Relaxed structures from a DFT study of interstitial C near the interface of SiO2 on 4H-SiC(1-100)

They can include metastable forms and reference structures, such as a clean host or a free molecule. Learned potentials proposed many of the starting structures, and made any amorphous part.

A periodic cell (C81H4O69Si112, charge +2), relaxed in r2SCAN:
266
Lattice="12.3112 0 0 0 10.0772 0 -0.1149 0.7693 25.09" pbc="T T T"
Si 7.636 5.159 0.18
Si 4.542 5.27 0.169
C 7.773 7.064 0.2
C 1.501 7.171 0.235
C 4.615 7.183 0.154
H 3.043 10.021 0.172
Si 10.761 5.134 0.342
Si 1.492 5.281 0.303
C 10.754 7.026 0.37
Si 6.174 7.766 1.045
Si 6.107 2.685 1.132
Si 3.038 2.773 1.119
C 9.165 4.533 1.126
C 6.088 4.569 1.051
Si 3.066 7.753 1.122
Si -0.004 2.641 1.151
Si 9.196 2.689 1.222
C 0.001 4.526 1.169
C 3.046 4.666 1.182
Si 9.225 7.751 1.191
Si 12.293 7.75 1.176
C 3.052 9.621 1.197
C 6.177 9.648 1.157
C 9.203 9.646 1.177
C 12.245 9.628 1.19
Si 1.507 0.186 2.034
Si 4.603 0.195 2.013
C 1.537 2.078 2.032
C 4.562 2.093 2.005
Si 7.674 0.182 2.081
Si 10.734 0.177 2.087
C 7.643 2.078 2.068
C 10.756 2.072 2.071
Si 3.054 5.242 2.939
Si 6.12 5.209 2.865
Si 9.191 5.203 2.906
Si 12.293 5.192 2.937
C 3.062 7.13 2.918
C 6.158 7.109 2.852
C 9.218 7.1 2.947
C 12.296 7.092 2.941
Si 1.519 2.697 3.81
Si 4.578 2.701 3.79
Si 7.658 2.697 3.821
Si 10.753 2.695 3.826
C 1.518 4.586 3.841
C 4.594 4.591 3.803
C 7.654 4.585 3.799
C 10.739 4.581 3.815
Si 1.521 7.738 3.814
Si 4.612 7.744 3.771
Si 7.673 7.727 3.801
Si 10.758 7.723 3.826
C 1.506 9.626 3.822
C 4.602 9.632 3.803
C 7.676 9.615 3.846
C 10.745 9.611 3.853
Si 3.054 0.175 4.687
Si 6.13 0.178 4.697
Si 9.212 0.172 4.722
Si 12.287 0.175 4.716
C -0.022 2.072 4.721
C 3.05 2.07 4.7
C 6.116 2.071 4.695
C 9.21 2.069 4.712
Si 1.509 5.217 5.605
Si 4.595 5.218 5.569
Si 7.667 5.217 5.572
Si 10.746 5.215 5.585
C 1.516 7.111 5.609
C 4.605 7.114 5.571
C 7.676 7.109 5.591
C 10.755 7.105 5.61
Si 3.041 2.696 6.46
Si 6.123 2.695 6.452
Si 9.214 2.697 6.47
Si 12.28 2.697 6.488
C 3.056 4.585 6.49
C 6.127 4.581 6.461
C 9.214 4.585 6.479
C 12.273 4.585 6.506
Si -0.026 7.732 6.496
Si 3.064 7.732 6.467
Si 6.139 7.736 6.46
Si 9.217 7.733 6.479
C -0.028 9.62 6.506
C 3.049 9.619 6.48
C 6.134 9.624 6.482
C 9.219 9.62 6.504
C 4.576 2.067 7.338
C 7.674 2.068 7.34
Si 4.588 10.249 7.342
C 1.505 2.067 7.377
C 10.742 2.076 7.408
Si 1.511 10.25 7.368
Si 7.678 10.252 7.356
Si 10.75 10.252 7.391
Si 6.131 5.217 8.212
Si 9.22 5.222 8.246
C 6.15 7.108 8.245
Si 3.056 5.214 8.259
Si 12.267 5.214 8.279
C -0.032 7.107 8.3
C 3.067 7.107 8.267
C 9.223 7.111 8.273
Si 1.494 2.688 9.134
Si 4.573 2.694 9.076
Si 7.678 2.699 9.083
C 7.668 4.585 9.087
Si 1.524 7.727 9.146
Si 4.624 7.726 9.126
Si 7.685 7.739 9.136
C 4.593 9.61 9.126
C 7.687 9.622 9.144
Si 10.729 2.705 9.181
C 1.5 4.574 9.156
C 4.613 4.581 9.152
C 10.729 4.595 9.23
Si 10.739 7.734 9.188
C 1.505 9.617 9.166
C 10.751 9.623 9.191
C 6.124 2.051 9.898
C 3.035 2.04 10.007
Si 3.059 10.216 10.009
Si 6.135 10.24 9.975
C -0.031 2.074 10.09
C 9.17 2.068 10.066
Si -0.026 10.242 10.076
Si 9.21 10.26 10.054
Si 7.676 5.242 10.81
Si 1.507 5.215 10.909
Si 4.656 5.224 10.926
C 1.539 7.105 10.937
C 4.671 7.108 10.925
C 7.699 7.127 10.934
Si 10.728 5.25 11.033
C 10.724 7.138 11.03
Si 6.099 2.688 11.578
Si 3.092 2.714 11.712
C 3.07 4.565 11.744
Si 9.179 2.689 11.841
Si 12.202 2.749 11.829
C 9.121 4.545 11.79
C 6.219 4.569 11.811
Si -0.003 7.715 11.832
Si 3.125 7.662 11.785
Si 6.189 7.779 11.821
C 3.084 9.557 11.808
C 6.145 9.649 11.755
C -0.016 4.615 11.933
Si 9.178 7.807 11.893
C -0.024 9.596 11.899
C 9.209 9.698 11.864
C 4.602 2.055 12.531
Si 4.619 10.237 12.647
C 1.534 2.011 12.679
C 7.496 2.114 12.668
C 10.721 2.073 12.729
Si 1.563 10.09 12.694
Si 7.621 10.297 12.697
Si 10.752 10.266 12.815
O 8.695 4.829 13.194
O 3.309 6.881 13.243
O 0.069 7.038 13.334
Si 3.12 5.272 13.437
Si 7.101 4.602 13.489
O 6.394 7.464 13.455
O 8.967 7.528 13.523
Si 0.187 5.439 13.641
H 10.706 2.481 13.751
O 6.822 2.912 13.932
C 1.431 2.273 13.985
Si 4.917 2.873 14.084
H 4.645 9.837 14.068
O 4.307 4.399 14.192
O 1.693 5.044 14.171
O 1.726 9.679 14.236
O 7.587 9.695 14.209
Si 7.655 8.061 14.369
O 10.835 9.826 14.383
O 11.487 5.035 14.82
O 6.743 5.223 14.898
O 1.262 2.408 15.104
O 4.376 2.109 15.367
O 2.784 7.702 15.749
Si 1.75 8.953 15.698
Si 11.192 9.41 15.926
O 7.653 7.798 15.959
O 0.223 8.487 15.965
Si 11.369 4.669 16.406
Si 6.159 5.226 16.424
O 5.087 6.43 16.448
O 11.044 3.086 16.494
O 9.943 8.694 16.607
O 2.281 10.09 16.733
O 11.574 0.619 16.798
Si 4.218 2.848 16.843
Si 3.991 7.534 16.844
O 5.502 3.811 16.858
O 2.941 3.814 16.988
O 4.627 9.037 17.045
O 10.136 5.461 17.062
O 0.484 4.92 17.163
O 7.438 5.267 17.342
Si 8.511 8.356 17.279
Si 11.71 2.023 17.526
Si 3.598 10.148 17.702
O 4.186 1.577 17.83
O 0.941 2.42 17.821
Si 1.572 3.913 17.859
O 7.774 9.64 17.981
Si 8.848 5.535 18.054
O 3.273 7.123 18.23
O 8.716 7.145 18.366
O 10.996 2.105 18.953
O 8.968 4.361 19.172
O 3.222 9.617 19.177
O 1.931 4.346 19.363
Si 8.048 10.208 19.525
Si 3.364 8.038 19.578
O 9.619 9.776 19.61
O 7.934 1.792 19.794
O 4.853 7.801 20.135
Si 8.606 3.247 20.345
O 11.718 8.152 20.336
O 2.11 7.644 20.48
O 7.044 9.325 20.493
Si 11.308 2.153 20.551
Si 10.699 9.367 20.745
O 0.253 3.08 20.945
Si 1.267 4.336 20.851
O 0.443 5.73 21.015
O 9.947 2.797 21.141
Si 0.634 7.341 21.065
Si 6.139 8.072 21.079
O 11.565 10.711 21.055
O 6.957 6.675 21.229
O 7.805 4.181 21.432
O 2.473 4.129 21.939
O 9.693 8.975 21.939
Si 7.819 5.648 22.161
O 9.259 6.424 22.349
O 5.504 8.326 22.536
O 0.623 7.875 22.576
Si 9.392 7.891 23.066
O 2.943 8.947 23.108
Si 2.763 4.492 23.488
Si 1.412 8.778 23.64
Si 4.479 8.919 23.612
O 7.321 5.464 23.707
O 0.777 10.291 23.681
O 4.967 10.485 23.737
O 4.111 5.406 23.753
O 7.652 0.891 23.854
O 10.501 0.862 23.885
O 1.473 5.404 23.897
O 8.013 8.239 23.901
H 10.702 5.482 24.023
O 10.668 8.125 24.046
Si 6.176 1.11 24.547
Si 11.991 1.026 24.557
Si 9.077 1.198 24.593
O 2.872 3.246 24.567
O 5.966 2.72 24.745
O -0.082 2.645 24.764
O 9.087 2.82 24.813

A periodic cell (C81H4O69Si112), relaxed in r2SCAN:
266
Lattice="12.3112 0 0 0 10.0772 0 -0.1149 0.7693 25.09" pbc="T T T"
Si 7.632 5.164 0.181
Si 4.54 5.274 0.169
C 7.771 7.067 0.208
C 1.502 7.18 0.237
C 4.616 7.187 0.156
H 3.049 10.023 0.172
Si 10.76 5.138 0.345
Si 1.49 5.29 0.311
C 10.753 7.03 0.37
C 6.086 4.571 1.049
Si 6.108 2.687 1.135
Si 3.039 2.777 1.116
C 9.163 4.535 1.123
Si 3.068 7.757 1.13
Si 6.174 7.767 1.056
Si -0.004 2.647 1.155
Si 9.195 2.691 1.224
C 0 4.532 1.171
C 3.046 4.671 1.18
Si 9.225 7.753 1.199
Si 12.292 7.755 1.181
C 3.056 9.624 1.196
C 9.204 9.648 1.178
C 12.246 9.634 1.191
C 6.179 9.65 1.159
Si 1.511 0.188 2.037
Si 4.605 0.198 2.02
C 1.542 2.081 2.023
C 4.562 2.096 2
Si 7.676 0.183 2.089
Si 10.735 0.18 2.094
C 7.643 2.08 2.066
C 10.756 2.075 2.068
Si 3.058 5.243 2.945
Si 6.122 5.21 2.873
Si 9.191 5.203 2.913
Si 12.294 5.194 2.946
C -0.014 7.094 2.94
C 3.066 7.13 2.917
C 6.16 7.109 2.853
C 9.219 7.1 2.948
Si 1.528 2.698 3.808
Si 4.582 2.701 3.795
Si 7.66 2.696 3.827
Si 10.755 2.694 3.83
C 1.523 4.587 3.837
C 4.597 4.591 3.803
C 7.655 4.585 3.8
C 10.739 4.581 3.814
Si 1.525 7.738 3.82
Si 4.615 7.744 3.781
Si 7.675 7.726 3.812
Si 10.759 7.723 3.835
C 1.513 9.626 3.816
C 4.607 9.632 3.802
C 7.678 9.614 3.845
C 10.748 9.612 3.851
Si -0.017 0.173 4.717
Si 3.06 0.174 4.695
Si 6.134 0.177 4.709
Si 9.214 0.17 4.731
C -0.01 2.071 4.701
C 3.055 2.071 4.696
C 6.118 2.071 4.692
C 9.211 2.068 4.705
Si 1.517 5.215 5.612
Si 4.601 5.216 5.582
Si 7.668 5.213 5.586
Si 10.746 5.212 5.595
C 1.522 7.109 5.603
C 4.609 7.112 5.569
C 7.676 7.106 5.59
C 10.757 7.103 5.607
Si -0.015 2.692 6.474
Si 3.054 2.693 6.468
Si 6.128 2.69 6.465
Si 9.217 2.69 6.476
C 3.062 4.584 6.491
C 6.129 4.579 6.469
C 9.213 4.58 6.481
C 12.28 4.582 6.496
Si -0.02 7.728 6.498
Si 3.07 7.73 6.476
Si 6.141 7.733 6.476
Si 9.217 7.729 6.491
C -0.016 9.615 6.492
C 3.058 9.617 6.474
C 6.138 9.62 6.482
C 9.222 9.616 6.5
C 4.582 2.066 7.342
C 7.674 2.065 7.336
C 1.517 2.065 7.365
C 10.769 2.068 7.359
Si 1.521 10.247 7.371
Si 4.595 10.248 7.359
Si 7.681 10.249 7.373
Si 10.762 10.246 7.386
Si 6.136 5.207 8.243
C 6.149 7.102 8.247
Si 3.067 5.21 8.277
Si 9.211 5.21 8.267
Si 12.268 5.209 8.282
C -0.026 7.1 8.284
C 3.071 7.104 8.263
C 9.219 7.102 8.268
Si 1.512 2.683 9.136
Si 4.596 2.692 9.104
Si 7.684 2.683 9.106
Si 10.753 2.693 9.133
C 1.501 4.569 9.146
C 7.668 4.577 9.113
Si 1.526 7.724 9.143
Si 4.627 7.721 9.144
C 4.602 9.608 9.127
C 7.689 9.614 9.145
C 4.613 4.58 9.169
C 10.732 4.584 9.213
Si 7.682 7.731 9.156
Si 10.74 7.719 9.184
C 1.519 9.614 9.156
C 10.768 9.606 9.165
C 6.12 2.062 9.928
C 3.046 2.045 10.009
C 9.24 2.052 9.954
Si 3.073 10.221 10.019
Si 6.145 10.259 10.003
Si 9.229 10.251 10.045
C -0.013 2.066 10.059
Si -0.019 10.234 10.063
Si 1.499 5.21 10.905
Si 7.652 5.21 10.878
C 1.53 7.102 10.92
C 4.66 7.094 10.932
C 7.683 7.11 10.934
Si 4.672 5.197 10.978
Si 10.696 5.214 11.039
C 10.722 7.103 11
Si 6.204 2.633 11.697
Si 9.171 2.608 11.748
Si 3.121 2.715 11.73
Si 12.202 2.734 11.804
C 9.107 4.494 11.819
C 3.043 4.572 11.751
Si -0.02 7.708 11.804
Si 3.115 7.676 11.774
Si 6.175 7.793 11.825
C 3.092 9.568 11.811
C 6.14 9.647 11.755
C 9.252 9.627 11.827
C 6.213 4.535 11.871
C -0.034 4.602 11.914
Si 9.177 7.773 11.879
C -0.013 9.584 11.877
C 7.681 2.003 12.464
C 4.599 2.078 12.59
Si 7.681 10.336 12.64
C 1.539 2.011 12.666
C 10.739 2.038 12.663
Si 1.565 10.1 12.678
Si 4.64 10.265 12.675
Si 10.748 10.246 12.777
O 8.675 4.706 13.227
O 3.219 6.921 13.241
O 0.005 7.04 13.312
Si 3.032 5.313 13.44
O 6.345 7.501 13.448
O 8.949 7.461 13.499
Si 7.074 4.418 13.621
Si 0.112 5.44 13.615
H 10.641 2.465 13.67
C 1.354 2.284 13.958
O 7.645 9.667 14.148
H 4.641 9.815 14.082
Si 4.786 2.955 14.178
O 4.163 4.498 14.248
O 1.602 5.081 14.17
O 1.69 9.712 14.234
Si 7.641 8.045 14.327
O 6.364 3.143 14.429
O 10.83 9.821 14.362
O 11.403 5.043 14.795
O 6.859 5.424 14.897
O 1.077 2.443 15.054
O 4.012 2.199 15.375
O 2.761 7.768 15.749
Si 1.714 9.003 15.694
O 7.639 7.841 15.942
Si 11.16 9.435 15.906
O 0.196 8.519 15.978
Si 6.114 5.283 16.343
Si 11.243 4.697 16.373
O 5.083 6.536 16.413
O 10.932 3.115 16.509
O 9.933 8.72 16.63
O 11.523 0.652 16.788
Si 4.06 2.959 16.824
O 5.343 3.922 16.814
Si 3.985 7.618 16.82
O 2.209 10.136 16.753
O 2.813 3.959 17.027
O 9.988 5.483 16.992
O 4.583 9.139 17.049
O 0.322 4.983 17.192
Si 8.477 8.383 17.247
O 7.293 5.276 17.418
Si 11.637 2.057 17.511
Si 3.539 10.241 17.696
O 4.071 1.69 17.845
O 0.857 2.487 17.813
Si 1.443 3.999 17.861
Si 8.737 5.563 18.026
O 7.752 9.671 17.974
O 3.272 7.193 18.215
O 8.652 7.175 18.354
O 10.948 2.118 18.96
O 8.929 4.398 19.162
O 3.19 9.685 19.181
O 1.809 4.414 19.375
Si 8.013 10.238 19.506
Si 3.333 8.103 19.557
O 9.583 9.814 19.626
O 7.892 1.822 19.782
O 4.806 7.857 20.16
Si 8.561 3.281 20.32
O 11.687 8.193 20.348
O 2.073 7.68 20.451
O 7.015 9.358 20.491
Si 11.256 2.184 20.553
Si 10.662 9.403 20.753
Si 1.199 4.376 20.872
O 0.186 3.119 20.98
O 11.523 0.67 21.074
O 9.892 2.826 21.137
O 0.394 5.777 21.068
Si 0.61 7.385 21.066
Si 6.114 8.105 21.074
O 6.931 6.705 21.221
O 7.76 4.209 21.421
O 2.43 4.152 21.936
O 9.666 8.996 21.951
Si 7.79 5.673 22.15
O 9.236 6.44 22.339
O 5.51 8.344 22.549
O 0.619 7.919 22.576
Si 9.377 7.901 23.068
O 2.946 8.96 23.113
Si 2.747 4.508 23.484
Si 1.417 8.797 23.649
Si 4.481 8.929 23.622
O 4.099 5.418 23.747
O 7.306 5.486 23.702
O 0.788 10.314 23.689
O 4.965 10.498 23.744
O 7.653 0.895 23.856
O 10.503 0.866 23.89
O 1.462 5.422 23.901
O 8.004 8.247 23.909
H 10.701 5.491 24.025
O 10.658 8.125 24.043
Si 11.992 1.037 24.564
Si 6.179 1.114 24.554
Si 9.077 1.199 24.599
O 2.866 3.259 24.557
O 5.97 2.724 24.744
O -0.085 2.656 24.762
O 9.086 2.822 24.812

A periodic cell (C81H4O69Si112), relaxed in r2SCAN:
266
Lattice="12.3112 0 0 0 10.0772 0 -0.1149 0.7693 25.09" pbc="T T T"
Si 7.634 5.163 0.182
Si 4.542 5.273 0.17
C 7.773 7.067 0.208
C 1.505 7.179 0.238
C 4.619 7.187 0.157
H 3.052 10.022 0.173
Si 10.762 5.137 0.346
Si 1.492 5.289 0.312
C 10.755 7.029 0.37
C 6.088 4.57 1.049
Si 6.11 2.686 1.136
Si 3.042 2.776 1.116
C 9.165 4.534 1.124
Si 3.07 7.756 1.131
Si 6.176 7.766 1.056
Si -0.002 2.646 1.156
Si 9.198 2.69 1.224
C 0.002 4.531 1.172
C 3.049 4.67 1.181
Si 9.227 7.752 1.2
Si 12.295 7.755 1.182
C 3.058 9.624 1.197
C 6.182 9.649 1.159
C 9.206 9.647 1.179
C 12.248 9.633 1.191
Si 1.514 0.187 2.038
Si 4.607 0.197 2.021
C 1.544 2.08 2.024
C 4.565 2.095 2.001
Si 7.678 0.182 2.09
Si 10.737 0.179 2.094
C 7.645 2.079 2.067
C 10.758 2.074 2.068
Si 3.06 5.242 2.945
Si 6.124 5.209 2.873
Si 9.194 5.203 2.914
Si 12.296 5.193 2.946
C -0.011 7.094 2.941
C 3.068 7.129 2.917
C 6.163 7.108 2.854
C 9.221 7.099 2.949
Si 1.53 2.697 3.808
Si 4.584 2.7 3.795
Si 7.662 2.696 3.828
Si 10.758 2.693 3.83
C 1.526 4.587 3.838
C 4.6 4.591 3.804
C 7.657 4.584 3.8
C 10.742 4.58 3.814
Si 1.528 7.737 3.821
Si 4.618 7.743 3.782
Si 7.677 7.725 3.813
Si 10.762 7.722 3.836
C 1.516 9.625 3.817
C 4.609 9.631 3.802
C 7.681 9.614 3.846
C 10.751 9.611 3.851
Si -0.014 0.173 4.717
Si 3.062 0.174 4.695
Si 6.136 0.176 4.71
Si 9.216 0.17 4.731
C -0.008 2.07 4.702
C 3.058 2.07 4.696
C 6.12 2.07 4.693
C 9.214 2.067 4.706
Si 1.519 5.214 5.613
Si 4.603 5.215 5.583
Si 7.67 5.212 5.587
Si 10.748 5.211 5.596
C 1.525 7.108 5.603
C 4.612 7.111 5.57
C 7.679 7.105 5.591
C 10.759 7.102 5.608
Si -0.013 2.692 6.474
Si 3.056 2.693 6.469
Si 6.13 2.69 6.466
Si 9.22 2.689 6.477
C -0.029 4.581 6.497
C 3.065 4.583 6.492
C 6.132 4.578 6.47
C 9.215 4.58 6.482
Si -0.017 7.727 6.498
Si 3.072 7.729 6.476
Si 6.144 7.732 6.476
Si 9.219 7.728 6.491
C -0.013 9.615 6.493
C 3.06 9.617 6.475
C 6.141 9.62 6.483
C 9.224 9.615 6.5
C 4.585 2.065 7.342
C 7.677 2.064 7.336
C 1.52 2.064 7.366
C 10.772 2.068 7.359
Si 1.524 10.246 7.371
Si 4.598 10.247 7.359
Si 7.683 10.248 7.374
Si 10.765 10.245 7.386
Si 6.138 5.206 8.243
C 6.152 7.101 8.247
Si 3.069 5.209 8.277
Si 9.213 5.209 8.267
Si 12.271 5.208 8.283
C -0.024 7.099 8.284
C 3.074 7.103 8.263
C 9.221 7.101 8.268
Si 1.514 2.682 9.136
Si 4.599 2.692 9.105
Si 7.686 2.682 9.107
Si 10.755 2.692 9.133
C 1.504 4.569 9.147
C 7.67 4.576 9.114
Si 1.528 7.723 9.143
Si 4.629 7.72 9.145
C 4.604 9.607 9.128
C 7.692 9.613 9.145
C 4.615 4.579 9.169
C 10.735 4.583 9.213
Si 7.685 7.73 9.156
Si 10.742 7.719 9.184
C 1.521 9.613 9.157
C 10.771 9.605 9.166
C 6.123 2.062 9.929
C 3.048 2.044 10.01
C 9.243 2.051 9.955
Si 3.076 10.22 10.02
Si 6.147 10.259 10.003
Si 9.231 10.25 10.046
C -0.011 2.065 10.059
Si -0.016 10.233 10.064
Si 1.501 5.209 10.906
Si 7.654 5.21 10.879
C 1.533 7.101 10.921
C 4.663 7.093 10.933
C 7.686 7.109 10.935
Si 4.675 5.197 10.979
Si 10.699 5.213 11.04
C 10.724 7.102 11
Si 6.206 2.632 11.698
Si 9.173 2.608 11.748
Si 3.123 2.715 11.73
Si 12.204 2.733 11.804
C 9.109 4.493 11.819
C 3.046 4.571 11.752
Si -0.018 7.707 11.805
Si 3.117 7.675 11.774
Si 6.178 7.792 11.825
C 3.095 9.567 11.812
C 6.142 9.646 11.756
C 9.254 9.626 11.828
C 6.215 4.534 11.872
C -0.031 4.602 11.914
Si 9.18 7.772 11.879
C -0.011 9.583 11.877
C 7.683 2.003 12.464
C 4.602 2.078 12.59
Si 7.683 10.335 12.641
C 1.541 2.01 12.667
C 10.741 2.037 12.663
Si 1.568 10.099 12.678
Si 4.643 10.264 12.675
Si 10.75 10.245 12.778
O 8.677 4.705 13.227
O 3.222 6.92 13.241
O 0.008 7.04 13.312
Si 3.034 5.313 13.441
O 6.347 7.5 13.449
O 8.952 7.46 13.5
Si 7.077 4.417 13.622
Si 0.115 5.439 13.615
H 10.643 2.464 13.671
C 1.357 2.283 13.959
O 7.648 9.666 14.148
H 4.643 9.814 14.082
Si 4.788 2.954 14.178
O 4.165 4.498 14.249
O 1.604 5.08 14.171
O 1.692 9.711 14.234
Si 7.643 8.045 14.328
O 6.366 3.142 14.429
O 10.833 9.821 14.363
O 11.405 5.042 14.796
O 6.862 5.423 14.898
O 1.079 2.441 15.055
O 4.014 2.199 15.376
O 2.763 7.767 15.749
Si 1.716 9.002 15.694
O 7.641 7.84 15.943
Si 11.163 9.435 15.906
O 0.198 8.518 15.978
Si 6.117 5.282 16.343
Si 11.245 4.696 16.373
O 5.085 6.535 16.413
O 10.935 3.114 16.508
O 9.935 8.719 16.629
O 11.526 0.651 16.789
Si 4.062 2.958 16.825
O 5.346 3.921 16.815
Si 3.987 7.617 16.82
O 2.211 10.135 16.754
O 2.816 3.959 17.028
O 9.989 5.481 16.992
O 4.586 9.138 17.049
O 0.324 4.982 17.192
Si 8.479 8.383 17.248
O 7.295 5.277 17.419
Si 11.64 2.056 17.51
Si 3.541 10.24 17.696
O 4.073 1.69 17.846
O 0.86 2.487 17.813
Si 1.445 3.998 17.862
Si 8.739 5.563 18.027
O 7.754 9.671 17.975
O 3.274 7.192 18.216
O 8.656 7.175 18.355
O 10.951 2.119 18.96
O 8.931 4.397 19.163
O 3.193 9.684 19.181
O 1.81 4.414 19.375
Si 8.015 10.238 19.506
Si 3.335 8.102 19.557
O 9.585 9.813 19.626
O 7.893 1.821 19.782
O 4.808 7.856 20.162
Si 8.563 3.28 20.321
O 11.688 8.192 20.349
O 2.074 7.68 20.451
O 7.016 9.358 20.491
Si 11.258 2.184 20.553
Si 10.664 9.402 20.753
Si 1.201 4.375 20.872
O 0.188 3.119 20.982
O 11.526 0.669 21.074
O 9.894 2.825 21.137
O 0.395 5.776 21.069
Si 0.612 7.384 21.066
Si 6.116 8.104 21.074
O 6.934 6.705 21.222
O 7.762 4.208 21.422
O 2.433 4.152 21.936
O 9.669 8.996 21.951
Si 7.792 5.672 22.15
O 9.239 6.44 22.34
O 5.513 8.344 22.549
O 0.621 7.919 22.577
Si 9.379 7.9 23.069
O 2.949 8.959 23.113
Si 2.749 4.507 23.484
Si 1.419 8.796 23.65
Si 4.484 8.928 23.623
O 4.101 5.417 23.747
O 7.308 5.485 23.702
O 0.79 10.313 23.69
O 4.967 10.497 23.744
O 7.655 0.894 23.857
O 10.506 0.865 23.891
O 1.464 5.421 23.901
O 8.007 8.247 23.91
H 10.703 5.491 24.025
O 10.661 8.124 24.043
Si 11.995 1.036 24.565
Si 6.181 1.113 24.555
Si 9.08 1.199 24.599
O 2.868 3.258 24.557
O 5.972 2.724 24.745
O -0.083 2.655 24.763
O 9.089 2.821 24.812
